Relaxed structures from a DFT study of Si on Se's site in free-standing monolayer InSe

They can include metastable forms and reference structures, such as a clean host or a free molecule. Learned potentials proposed many of the starting structures, and made any amorphous part.

A slab (In72Se71Si, charge +2), relaxed in r2SCAN+rVV10:
144
Lattice="24.0428 0 0 -12.0214 20.8217 0 0 0 21" pbc="T T F"
Se -0.292 2.336 7.248
Se -2.114 5.96 7.346
Se 2.049 6.118 7.414
Se 19.858 2.23 7.566
Se -0.022 9.409 7.592
Se 15.931 2.292 7.75
Se 17.968 5.796 7.683
Se 4.057 9.319 7.698
Se -4.067 9.361 7.68
In 1.736 3.671 7.847
Se 6.081 5.729 7.799
Se 13.99 5.786 7.783
Se 8.04 9.276 7.816
Se 12.019 9.274 7.83
Se 15.997 9.296 7.777
Se -6.059 12.815 7.83
Se -2.046 12.83 7.76
Se 2.01 12.795 7.752
Se 6.044 12.78 7.818
Se 4.013 16.227 7.833
Se -0.037 16.25 7.834
Se 1.955 19.668 7.831
Se 6 19.653 7.831
Se 11.958 2.306 7.85
Se 10.019 5.769 7.862
Se 10.04 12.771 7.875
Se 14.014 12.781 7.88
Se -4.078 16.291 7.907
Se 8.069 16.266 7.917
Se -2.095 19.71 7.944
Se 7.923 2.309 7.957
Se -8.078 16.318 8.028
Se 12.037 16.267 7.992
Se -10.062 19.813 8.15
Se -6.14 19.809 8.097
Se 10.114 19.754 8.056
In 21.758 3.686 8.645
In -0.153 7.058 8.721
In 17.955 3.47 8.944
In 19.99 7.011 8.866
In 4.105 7.021 8.959
In 16.002 6.964 9.022
In -2.04 10.484 8.954
In 2.006 10.454 8.952
In 17.997 10.464 9.044
In 12.003 0.005 9.149
In 15.995 0.005 9.075
In 19.977 0.057 9.091
In -0.028 0.408 9.135
In 13.987 3.483 9.078
In 8.056 6.99 9.112
In 12.035 6.959 9.105
In 10.037 10.437 9.118
In 14.021 10.433 9.108
In 6.033 10.459 9.065
In -4.036 13.93 9.11
In -0.01 13.912 9.057
In 4.008 13.905 9.083
In 8.029 13.915 9.145
In 1.992 17.361 9.113
In 5.999 17.363 9.146
Se 3.654 2.62 9.212
In 10.01 3.472 9.165
In -8.036 13.919 9.178
In 12.025 13.896 9.196
In -2.02 17.37 9.172
In 7.992 0.037 9.313
In -6.026 17.407 9.275
In 10.029 17.386 9.274
In 6.247 3.68 9.411
In 13.963 17.406 9.35
In -8.089 20.654 9.619
Si 0.045 1.823 11.337
In 21.987 3.405 11.404
In -0.018 6.851 11.489
In 2.276 3.076 11.617
In 18.042 3.451 11.735
In -3.957 6.88 11.66
In 4.087 6.9 11.737
In -1.977 10.353 11.738
In 2.009 10.368 11.734
In 16.049 6.932 11.807
In -5.983 10.367 11.83
In 0.013 13.844 11.842
In 14.059 3.471 11.864
In 8.044 6.949 11.909
In 12.057 6.939 11.891
In 6.006 10.381 11.854
In 10.034 10.398 11.905
In 14.046 10.386 11.896
In -3.975 13.824 11.895
In 7.999 13.836 11.931
In 4 13.852 11.869
In 2.013 17.328 11.899
In 6 17.327 11.93
In 0.038 20.807 11.934
In 4.012 20.811 11.863
In 8.004 20.813 11.882
In 10.072 3.456 11.961
In 12.031 13.823 11.984
In 16.059 13.815 11.96
In -1.972 17.311 11.956
In 10.012 17.237 12.052
In -5.949 17.296 12.062
In 14.029 17.256 12.145
In -3.952 20.801 12.1
In 6.177 3.482 12.187
In -7.942 20.652 12.398
Se 2.004 5.501 12.576
Se -1.907 5.622 12.818
Se 0.033 9.069 12.91
In 12.086 20.666 12.883
Se 20.14 2.378 12.97
Se 18.107 5.763 12.992
Se -3.946 9.151 13.008
Se 3.965 9.17 13.046
Se 16.091 2.321 13.103
Se 14.076 5.781 13.136
Se 16.071 9.216 13.125
Se -1.959 12.615 13.099
Se 1.998 12.629 13.09
Se 12.092 2.31 13.197
Se 10.043 5.794 13.181
Se 6 5.872 13.235
Se 12.038 9.241 13.177
Se 8.007 9.258 13.163
Se -5.959 12.642 13.176
Se 5.978 12.667 13.162
Se 10.001 12.687 13.219
Se 14.048 12.67 13.23
Se 0.037 16.126 13.178
Se 3.998 16.15 13.179
Se 2.046 19.644 13.181
Se 6.013 19.67 13.168
Se 4.077 2.299 13.336
Se -7.959 16.105 13.306
Se -3.936 16.099 13.25
Se 7.96 16.13 13.251
Se -1.919 19.618 13.262
Se 8.151 2.293 13.395
Se 12.002 16.104 13.354
Se 9.843 19.542 13.4
Se -5.853 19.552 13.476
Se -9.881 19.423 13.752

A slab (In72Se71Si, charge +2), relaxed in r2SCAN+rVV10:
144
Lattice="24.0428 0 0 -12.0214 20.8217 0 0 0 21" pbc="T T F"
Se 0.298 2.336 7.25
Se 2.119 5.961 7.347
Se -2.042 6.117 7.418
Se 4.188 2.23 7.566
Se 0.027 9.408 7.593
Se 8.116 2.291 7.748
Se 6.079 5.796 7.682
Se -4.051 9.318 7.696
Se 4.071 9.361 7.681
Se 12.09 2.305 7.849
Se 17.968 5.729 7.798
Se 10.057 5.785 7.78
Se 8.049 9.296 7.774
Se 12.027 9.273 7.825
Se 16.008 9.275 7.813
Se -6.039 12.78 7.815
Se -2.004 12.795 7.752
Se 2.051 12.83 7.761
Se 6.062 12.816 7.829
Se -4.008 16.227 7.832
Se 0.042 16.25 7.835
Se -5.995 19.652 7.829
Se -1.95 19.668 7.831
In -1.727 3.672 7.859
Se 14.029 5.767 7.859
Se 10.032 12.781 7.877
Se 14.007 12.771 7.87
Se -8.064 16.266 7.914
Se 4.082 16.29 7.909
Se 2.101 19.709 7.946
Se 16.126 2.308 7.958
Se 8.081 16.319 8.027
Se 12.009 16.267 7.988
Se -10.11 19.754 8.054
Se 6.144 19.809 8.098
Se 10.068 19.815 8.151
In 2.29 3.687 8.646
In 0.158 7.057 8.723
In 6.092 3.47 8.943
In 4.057 7.011 8.867
In 8.045 6.965 9.019
In 19.943 7.021 8.959
In -2.001 10.453 8.951
In 2.044 10.484 8.955
In 6.051 10.465 9.043
In 8.052 0.005 9.073
In 12.045 0.005 9.15
In 4.071 0.056 9.089
In 0.034 0.408 9.139
In 10.06 3.482 9.076
In 12.013 6.959 9.1
In 15.991 6.99 9.109
In 10.026 10.433 9.104
In 14.01 10.437 9.113
In -6.028 10.458 9.062
In -8.025 13.915 9.141
In -4.004 13.905 9.082
In 0.015 13.912 9.058
In 4.04 13.929 9.112
In -5.994 17.363 9.144
In -1.988 17.36 9.113
Se 20.393 2.618 9.212
In 14.037 3.471 9.165
In 8.039 13.919 9.176
In 12.022 13.897 9.192
In 2.024 17.369 9.174
In 16.056 0.037 9.315
In -10.025 17.386 9.27
In 6.03 17.407 9.277
In 10.083 17.405 9.348
In 17.8 3.683 9.413
In 8.094 20.653 9.62
Si -0.04 1.826 11.34
In 2.061 3.407 11.405
In 0.022 6.852 11.492
In 21.769 3.075 11.619
In 6.006 3.451 11.734
In 3.961 6.881 11.661
In 19.958 6.901 11.736
In -2.005 10.367 11.733
In 1.981 10.354 11.74
In 7.998 6.932 11.804
In 5.988 10.367 11.828
In 18.04 10.382 11.85
In -0.009 13.843 11.844
In 9.989 3.47 11.862
In 11.991 6.94 11.886
In 16.003 6.95 11.907
In 10.001 10.386 11.892
In 14.012 10.399 11.9
In 3.98 13.824 11.897
In 16.047 13.836 11.927
In -3.997 13.852 11.868
In -5.996 17.327 11.928
In -2.009 17.328 11.9
In -8 20.813 11.88
In -4.008 20.811 11.861
In -0.034 20.807 11.935
In 13.975 3.455 11.961
In 7.988 13.815 11.959
In 12.016 13.823 11.979
In 14.035 17.236 12.048
In 1.975 17.311 11.959
In 5.953 17.297 12.064
In 10.018 17.255 12.143
In 3.956 20.801 12.102
In 17.866 3.485 12.187
In 7.945 20.651 12.398
Se -2.003 5.502 12.577
Se 1.912 5.623 12.821
Se -0.029 9.07 12.912
In 11.96 20.667 12.883
Se 3.908 2.378 12.969
Se 5.941 5.763 12.991
Se -3.963 9.171 13.044
Se 3.951 9.151 13.008
Se 7.957 2.321 13.101
Se 9.972 5.782 13.132
Se 7.978 9.215 13.123
Se -1.995 12.629 13.09
Se 1.963 12.615 13.101
Se 11.955 2.31 13.196
Se 14.004 5.795 13.178
Se 18.045 5.874 13.237
Se 12.009 9.241 13.172
Se 16.039 9.259 13.158
Se 5.965 12.642 13.176
Se -5.975 12.667 13.159
Se 10 12.67 13.226
Se 14.045 12.687 13.215
Se -7.956 16.13 13.247
Se -3.996 16.149 13.178
Se -0.034 16.126 13.18
Se -2.043 19.644 13.18
Se -6.01 19.669 13.166
Se 19.966 2.298 13.335
Se 3.94 16.099 13.252
Se 7.965 16.104 13.305
Se 1.923 19.618 13.264
Se 15.895 2.293 13.396
Se 12.046 16.103 13.35
Se -9.84 19.542 13.396
Se 5.857 19.551 13.479
Se 9.885 19.421 13.75

A slab (In72Se71Si), relaxed in r2SCAN+rVV10:
144
Lattice="24.0428 0 0 -12.0214 20.8217 0 0 0 21" pbc="T T F"
Se -2.054 5.95 7.489
Se 2.056 5.95 7.487
Se 4.094 2.238 7.676
Se 19.951 2.238 7.675
Se 0.001 2.497 7.65
Se 6.033 5.785 7.75
Se 18.011 5.785 7.749
Se -4.049 9.33 7.729
Se 0.001 9.34 7.693
Se 4.051 9.331 7.73
Se 8.046 2.296 7.788
Se 12.022 2.304 7.799
Se 15.999 2.296 7.788
Se 10.029 5.784 7.784
Se 14.015 5.784 7.784
Se 8.036 9.282 7.791
Se 12.022 9.275 7.817
Se 16.009 9.282 7.792
Se -6.049 12.787 7.832
Se -2.02 12.78 7.782
Se 2.021 12.781 7.782
Se 6.051 12.787 7.832
Se 0.001 16.219 7.824
Se -2.011 19.661 7.828
Se 2.012 19.662 7.828
Se 10.038 12.77 7.878
Se 14.006 12.769 7.878
Se -4.041 16.226 7.857
Se 4.043 16.226 7.857
Se -6.053 19.669 7.902
Se 6.054 19.669 7.9
Se -8.087 16.283 7.957
Se 8.088 16.283 7.956
Se 12.022 16.266 7.993
Se -10.17 19.813 8.189
Se 10.172 19.813 8.19
In 2.133 3.656 8.781
In 21.912 3.655 8.782
In 0.001 6.952 8.83
In -3.996 6.985 8.948
In 3.997 6.985 8.947
In 6.012 3.458 9.011
In 18.032 3.458 9.011
In 16.024 6.95 9.041
In 8.021 6.95 9.041
In -2.015 10.439 9.002
In 2.016 10.439 9.002
In 8.016 0.008 9.106
In 12.022 0.001 9.089
In 16.029 0.008 9.106
In 10.026 3.473 9.069
In 14.019 3.473 9.069
In 12.022 6.946 9.069
In -6.031 10.445 9.063
In 6.033 10.445 9.063
In 10.023 10.424 9.102
In 14.022 10.424 9.102
In -4.016 13.899 9.102
In 0.001 13.894 9.071
In 4.017 13.899 9.102
In -2.008 17.357 9.111
In 2.009 17.356 9.111
In 4.015 0.072 9.198
In 20.028 0.072 9.197
In -8.034 13.922 9.153
In 8.035 13.922 9.153
In 12.022 13.91 9.193
In -6.018 17.37 9.185
In 6.02 17.37 9.185
In -10.054 17.426 9.309
In 10.056 17.425 9.309
In 0 0.509 9.394
In 2.122 3.399 11.545
In 21.924 3.397 11.545
In 0.001 6.849 11.626
Si 0.002 1.897 11.666
In -3.956 6.882 11.737
In 3.957 6.882 11.737
In 6.019 3.442 11.802
In 18.026 3.443 11.802
In 8.008 6.926 11.824
In 16.037 6.925 11.824
In -1.997 10.371 11.784
In 1.998 10.371 11.784
In 5.991 10.366 11.846
In 18.053 10.366 11.846
In 10.022 3.464 11.853
In 14.022 3.464 11.853
In 12.022 6.926 11.855
In 10.011 10.38 11.887
In 14.033 10.38 11.887
In 3.993 13.85 11.887
In 7.988 13.824 11.934
In 16.056 13.824 11.935
In -3.992 13.85 11.887
In 0.001 13.853 11.856
In -1.998 17.334 11.896
In 1.999 17.334 11.896
In -3.993 20.813 11.891
In 0.001 20.813 11.875
In 3.995 20.812 11.891
In 4.018 -0.001 11.993
In 20.025 -0.002 11.992
In 12.022 13.83 11.979
In -5.993 17.326 11.967
In 5.995 17.327 11.966
In 10.005 17.233 12.082
In 14.039 17.233 12.082
Se -1.948 5.655 12.938
Se 1.95 5.655 12.939
Se 5.973 5.771 13.042
Se 18.072 5.77 13.043
Se 0.001 9.134 12.982
In 12.022 20.657 13.022
Se 8.013 2.322 13.131
Se 12.022 2.312 13.139
Se 16.031 2.322 13.131
Se 3.99 2.372 13.118
Se 20.055 2.371 13.117
Se 10.007 5.779 13.121
Se 14.038 5.779 13.121
Se -3.971 9.177 13.062
Se 3.973 9.177 13.062
Se 7.994 9.219 13.132
Se 16.051 9.219 13.132
Se -1.985 12.657 13.118
Se 1.986 12.657 13.119
Se 12.022 9.226 13.152
Se -5.97 12.655 13.167
Se 5.972 12.655 13.168
Se 9.998 12.669 13.209
Se 14.047 12.668 13.21
Se -3.973 16.152 13.194
Se 0.001 16.156 13.158
Se 3.975 16.152 13.193
Se -5.968 19.657 13.22
Se -1.991 19.653 13.165
Se 1.993 19.653 13.165
Se 5.969 19.656 13.221
Se -7.948 16.102 13.271
Se 7.949 16.102 13.271
Se 12.022 16.101 13.354
Se -9.787 19.467 13.513
Se 9.788 19.467 13.511

A slab (In72Se71Si), relaxed in r2SCAN+rVV10:
144
Lattice="24.0428 0 0 -12.0214 20.8217 0 0 0 21" pbc="T T F"
Se 4.005 2.309 7.844
Se 8.015 2.309 7.806
Se 12.02 2.308 7.799
Se 16.024 2.308 7.81
Se 20.032 2.308 7.846
Se -2.004 5.785 7.844
Se 1.999 5.785 7.844
Se 6.005 5.781 7.813
Se 10.016 5.782 7.797
Se 14.024 5.782 7.798
Se 18.033 5.78 7.816
Se -0.002 9.242 7.838
Se -4.008 9.257 7.809
Se 4.004 9.257 7.81
Se 8.012 9.254 7.8
Se 12.019 9.254 7.794
Se 16.027 9.253 7.799
Se -6.009 12.725 7.801
Se -2.004 12.721 7.814
Se 2.001 12.722 7.816
Se 6.006 12.726 7.804
Se 10.015 12.724 7.802
Se 14.023 12.724 7.801
Se -8.013 16.192 7.81
Se -4.01 16.195 7.813
Se -0.001 16.193 7.812
Se 4.007 16.195 7.817
Se 8.008 16.192 7.814
Se 12.018 16.196 7.819
Se -10.019 19.664 7.848
Se -6.023 19.668 7.835
Se -2.007 19.663 7.812
Se 2.005 19.662 7.815
Se 6.018 19.668 7.841
Se 10.013 19.664 7.85
Se -0.004 2.312 7.993
In 4.001 0 9.126
In 8.015 0.001 9.092
In 12.02 -0.001 9.084
In 16.023 0.001 9.098
In 20.036 0 9.13
In 6.021 3.469 9.092
In 10.02 3.469 9.073
In 14.019 3.47 9.076
In 18.018 3.469 9.095
In -0.002 6.935 9.127
In 4.012 6.95 9.094
In 8.015 6.941 9.076
In 12.019 6.941 9.071
In 16.023 6.941 9.078
In 20.027 6.95 9.095
In -2.009 10.411 9.095
In 2.005 10.411 9.096
In 6.011 10.413 9.078
In 10.017 10.409 9.074
In 14.022 10.409 9.073
In 18.027 10.413 9.077
In -4.01 13.879 9.085
In -0.002 13.88 9.09
In 4.006 13.879 9.089
In 8.011 13.875 9.082
In 12.019 13.876 9.081
In 16.028 13.875 9.077
In -6.014 17.346 9.094
In -2.005 17.349 9.087
In 2.001 17.349 9.091
In 6.009 17.346 9.101
In 10.01 17.338 9.1
In 14.028 17.338 9.097
In 2.05 3.498 9.176
In 21.986 3.498 9.177
In 12.018 20.765 9.181
In 4.006 -0.002 11.912
In 8.022 0.001 11.876
In 12.019 -0.001 11.87
In 16.017 0 11.882
In 20.034 -0.001 11.917
In 6.061 3.476 11.875
In 10.031 3.471 11.858
In 14.008 3.471 11.86
In 17.978 3.476 11.877
In -0.003 6.938 11.914
In 8.024 6.945 11.861
In 12.019 6.943 11.855
In 16.014 6.946 11.862
In 4.037 6.98 11.877
In 20.001 6.98 11.877
In -2.012 10.416 11.88
In 2.008 10.416 11.881
In 6.019 10.421 11.863
In 10.019 10.407 11.858
In 14.02 10.407 11.858
In 18.02 10.421 11.861
In -4.009 13.88 11.871
In -0.002 13.882 11.874
In 4.005 13.879 11.875
In 8.007 13.865 11.866
In 12.02 13.865 11.866
In 16.033 13.865 11.862
In -6.01 17.341 11.879
In -2.003 17.349 11.872
In 1.999 17.348 11.875
In 6.006 17.341 11.885
In 9.997 17.301 11.882
In 14.043 17.3 11.879
In 2.116 3.534 12
In 21.923 3.534 12
In 12.02 20.688 12.005
Si -0.002 2.312 12.654
Se 12.019 2.312 13.145
Se 6.028 5.792 13.146
Se 10.023 5.784 13.135
Se 14.015 5.785 13.136
Se 18.011 5.793 13.148
Se 8.018 9.256 13.138
Se 12.02 9.251 13.136
Se 16.021 9.257 13.138
Se -6.011 12.723 13.147
Se 10.015 12.714 13.141
Se 14.026 12.715 13.139
Se -4.002 16.19 13.15
Se -2 19.66 13.148
Se 4.109 2.309 13.201
Se 8.051 2.312 13.155
Se 15.987 2.313 13.158
Se 19.931 2.311 13.204
Se -2.055 5.872 13.203
Se 2.051 5.872 13.202
Se -4.029 9.286 13.157
Se -0.002 9.27 13.156
Se 4.025 9.285 13.158
Se -2.006 12.73 13.151
Se 2 12.73 13.152
Se 6.008 12.722 13.15
Se -7.995 16.159 13.158
Se -0.003 16.193 13.151
Se 3.997 16.19 13.154
Se 7.993 16.159 13.162
Se 12.02 16.17 13.151
Se -9.964 19.575 13.203
Se 9.962 19.576 13.206
Se -5.996 19.655 13.155
Se 1.994 19.66 13.151
Se 5.993 19.655 13.161

A slab (In72Se71Si, net moment 2 μB), relaxed in r2SCAN+rVV10:
144
Lattice="24.0428 0 0 -12.0214 20.8217 0 0 0 21" pbc="T T F"
Se 4.024 2.324 7.827
Se 8.032 2.312 7.809
Se 12.032 2.31 7.806
Se 16.033 2.307 7.816
Se 20.035 2.295 7.838
Se 2.02 5.793 7.823
Se 6.027 5.792 7.807
Se 10.035 5.788 7.801
Se 14.04 5.785 7.812
Se 18.047 5.781 7.834
Se -4.001 9.246 7.838
Se 0.002 9.244 7.84
Se 4.015 9.27 7.805
Se 8.028 9.264 7.799
Se 12.037 9.261 7.808
Se 16.041 9.256 7.826
Se -6.01 12.724 7.837
Se -2.008 12.718 7.83
Se 1.998 12.721 7.819
Se 6.012 12.734 7.802
Se 10.028 12.734 7.808
Se 14.034 12.732 7.824
Se -8.018 16.202 7.837
Se -4.015 16.195 7.831
Se -0.009 16.191 7.822
Se 3.999 16.192 7.816
Se 8.01 16.199 7.811
Se 12.028 16.206 7.831
Se -6.02 19.672 7.842
Se -2.01 19.663 7.822
Se 1.997 19.66 7.817
Se 6.002 19.66 7.828
Se 10.002 19.669 7.83
Se 0.064 2.34 7.92
Se -1.988 5.778 7.865
Se -10.016 19.678 7.863
In 4.013 0.028 9.128
In 8.015 0.007 9.101
In 12.016 0.001 9.091
In 6.034 3.478 9.085
In 10.032 3.476 9.079
In 14.029 3.47 9.085
In 18.029 3.464 9.099
In 22.043 3.453 9.107
In -4 6.938 9.122
In 0.032 6.935 9.126
In 8.031 6.95 9.075
In 12.034 6.946 9.081
In 16.037 6.941 9.098
In 4.026 6.957 9.082
In -6.003 10.41 9.11
In -1.999 10.408 9.111
In 2.011 10.409 9.098
In 6.023 10.42 9.075
In 10.029 10.417 9.079
In 14.034 10.415 9.094
In -8.011 13.887 9.109
In -4.005 13.883 9.108
In -0.003 13.878 9.1
In 4.006 13.876 9.088
In 8.016 13.882 9.08
In 12.027 13.886 9.095
In 1.996 17.347 9.094
In 6.002 17.342 9.094
In 10.011 17.349 9.094
In -10.016 17.358 9.12
In -6.013 17.358 9.113
In -2.008 17.351 9.101
In 3.996 20.818 9.097
In 7.999 20.807 9.121
In 12.005 20.816 9.12
In 2.093 3.523 9.196
In 3.996 0.037 11.912
In 8.009 0.01 11.887
In 12.009 0 11.876
In 21.968 3.385 11.909
In 6.06 3.488 11.868
In 10.038 3.477 11.864
In 14.018 3.471 11.87
In 17.992 3.465 11.883
In -3.997 6.923 11.906
In 0.029 6.919 11.911
In 12.035 6.948 11.866
In 16.034 6.943 11.883
In 4.049 6.98 11.864
In 8.04 6.955 11.859
In -6.001 10.406 11.896
In -2 10.405 11.895
In 2.01 10.405 11.884
In 6.028 10.426 11.859
In 10.032 10.417 11.863
In 14.035 10.416 11.879
In -8.014 13.891 11.895
In -4.007 13.883 11.892
In -0.005 13.876 11.884
In 4.002 13.871 11.873
In 8.011 13.871 11.864
In 12.027 13.883 11.88
In 1.99 17.344 11.879
In 5.991 17.332 11.879
In 9.991 17.315 11.877
In -10.03 17.37 11.905
In -6.017 17.359 11.897
In -2.012 17.351 11.886
In 3.98 20.814 11.881
In 7.969 20.791 11.908
In 11.897 20.801 11.92
In 2.068 3.521 11.999
Si 0.069 2.341 13.074
Se 6.044 5.805 13.139
Se 10.036 5.791 13.139
Se 14.029 5.783 13.149
Se 8.03 9.266 13.137
Se 12.029 9.258 13.146
Se 6.013 12.728 13.147
Se 10.019 12.727 13.145
Se 4.113 2.335 13.199
Se 8.053 2.325 13.155
Se 12.026 2.314 13.151
Se 16 2.304 13.162
Se 19.956 2.282 13.19
Se -1.986 5.734 13.164
Se 18.03 5.773 13.166
Se 2.078 5.878 13.201
Se -3.999 9.243 13.176
Se 0.004 9.25 13.164
Se 4.038 9.286 13.152
Se 16.032 9.253 13.163
Se -6.011 12.724 13.166
Se -2.005 12.722 13.167
Se 2 12.721 13.155
Se 14.026 12.726 13.161
Se -8.022 16.206 13.175
Se -4.013 16.196 13.167
Se -0.01 16.19 13.159
Se 3.989 16.181 13.154
Se 7.99 16.169 13.157
Se 12.01 16.194 13.161
Se 5.964 19.637 13.167
Se 9.942 19.597 13.197
Se -10.055 19.703 13.165
Se -6.018 19.673 13.165
Se -2.011 19.665 13.158
Se 1.982 19.656 13.156

A slab (In72Se71Si, charge +1, net moment 1 μB), relaxed in r2SCAN+rVV10:
144
Lattice="24.0428 0 0 -12.0214 20.8217 0 0 0 21" pbc="T T F"
Se 0.063 2.461 7.472
Se 2.07 5.973 7.453
Se 4.12 2.24 7.643
Se -2.038 5.939 7.595
Se 6.047 5.791 7.73
Se -4.039 9.321 7.729
Se 4.054 9.339 7.721
Se 0.005 9.363 7.669
Se 19.974 2.234 7.82
Se 8.063 2.297 7.773
Se 12.039 2.305 7.81
Se 16.024 2.297 7.815
Se 10.039 5.782 7.785
Se 14.023 5.778 7.803
Se 18.008 5.78 7.754
Se 8.04 9.28 7.787
Se 12.028 9.267 7.819
Se 16.017 9.272 7.805
Se -6.039 12.774 7.827
Se -2.015 12.78 7.781
Se 2.025 12.79 7.776
Se 6.05 12.785 7.824
Se -4.028 16.221 7.841
Se 0.008 16.223 7.82
Se -1.996 19.662 7.819
Se 2.026 19.667 7.84
Se 10.038 12.757 7.867
Se 14.013 12.755 7.868
Se 4.044 16.228 7.856
Se -8.069 16.26 7.923
Se -6.025 19.66 7.86
Se 6.055 19.669 7.909
Se 12.021 16.24 7.964
Se 8.082 16.273 7.954
Se -10.112 19.754 8.063
Se 10.137 19.769 8.106
In -1.99 3.573 8.669
In 2.146 3.654 8.667
In 0.061 7.01 8.831
In 4.025 6.997 8.929
In 6.042 3.468 8.991
In -4.043 7.005 8.974
In 8.033 6.952 9.038
In -2.009 10.445 9.003
In 2.023 10.455 8.995
In 4.036 0.049 9.134
In 8.029 0.006 9.088
In 12.027 -0.001 9.097
In 16.032 0.005 9.129
In 10.036 3.473 9.072
In 14.025 3.47 9.09
In 17.999 3.495 9.071
In 12.024 6.944 9.08
In 16.02 6.95 9.062
In -6.025 10.443 9.068
In 6.041 10.448 9.058
In 10.028 10.417 9.102
In 14.022 10.418 9.107
In -8.028 13.907 9.142
In -4.013 13.901 9.097
In 0.005 13.9 9.07
In 4.023 13.9 9.101
In 8.038 13.906 9.148
In -2.002 17.357 9.105
In 2.011 17.356 9.116
In 0.038 0.422 9.169
In 12.025 13.886 9.18
In -6.009 17.362 9.157
In 6.016 17.359 9.189
In 8.015 20.81 9.24
In 10.065 17.392 9.287
In 14 17.387 9.263
Si 0.05 1.813 11.417
In 2.127 3.467 11.443
In 21.97 3.379 11.551
In 0.036 6.909 11.611
In 3.978 6.9 11.721
In 6.015 3.452 11.782
In 8.012 6.927 11.822
In 16.029 6.928 11.849
In 20.025 6.921 11.756
In -1.997 10.385 11.787
In 2 10.386 11.78
In 5.998 10.37 11.843
In 10.015 3.464 11.857
In 14.023 3.461 11.877
In 18.005 3.469 11.855
In 12.018 6.925 11.866
In -5.993 10.378 11.855
In 10.013 10.377 11.888
In 14.03 10.381 11.892
In 7.99 13.813 11.93
In 16.049 13.83 11.926
In -3.997 13.861 11.882
In 0 13.862 11.855
In 3.995 13.85 11.887
In -5.999 17.331 11.94
In -2.003 17.338 11.891
In 1.994 17.333 11.902
In -8.016 20.814 11.926
In -4.003 20.814 11.875
In -0.009 20.812 11.882
In 3.987 20.809 11.915
In 12.022 13.819 11.967
In 14.029 17.233 12.04
In 5.985 17.318 11.972
In 7.99 20.763 12.027
In 10.004 17.222 12.066
Se -1.942 5.651 12.842
Se 1.949 5.649 12.907
In 11.955 20.638 12.91
Se 3.924 2.374 13.035
Se 5.966 5.768 13.036
Se 0.002 9.152 12.999
Se 7.988 2.321 13.121
Se 12.014 2.311 13.148
Se 20.105 2.357 13.084
Se 10 5.776 13.128
Se 14.034 5.777 13.14
Se 18.066 5.783 13.104
Se -3.967 9.193 13.084
Se 3.97 9.178 13.054
Se 7.992 9.216 13.132
Se 16.052 9.226 13.142
Se -1.989 12.667 13.116
Se 1.985 12.662 13.119
Se 16.037 2.316 13.169
Se 12.022 9.225 13.16
Se -5.976 12.669 13.166
Se 5.973 12.655 13.169
Se 10 12.668 13.209
Se 14.046 12.673 13.208
Se -7.962 16.123 13.246
Se 3.971 16.149 13.2
Se -3.987 16.165 13.184
Se -0.008 16.162 13.16
Se -6.001 19.67 13.185
Se -2.01 19.658 13.162
Se 1.983 19.653 13.176
Se 7.954 16.101 13.261
Se 12.027 16.103 13.328
Se 5.954 19.643 13.253
Se -9.838 19.506 13.434
Se 9.784 19.447 13.547
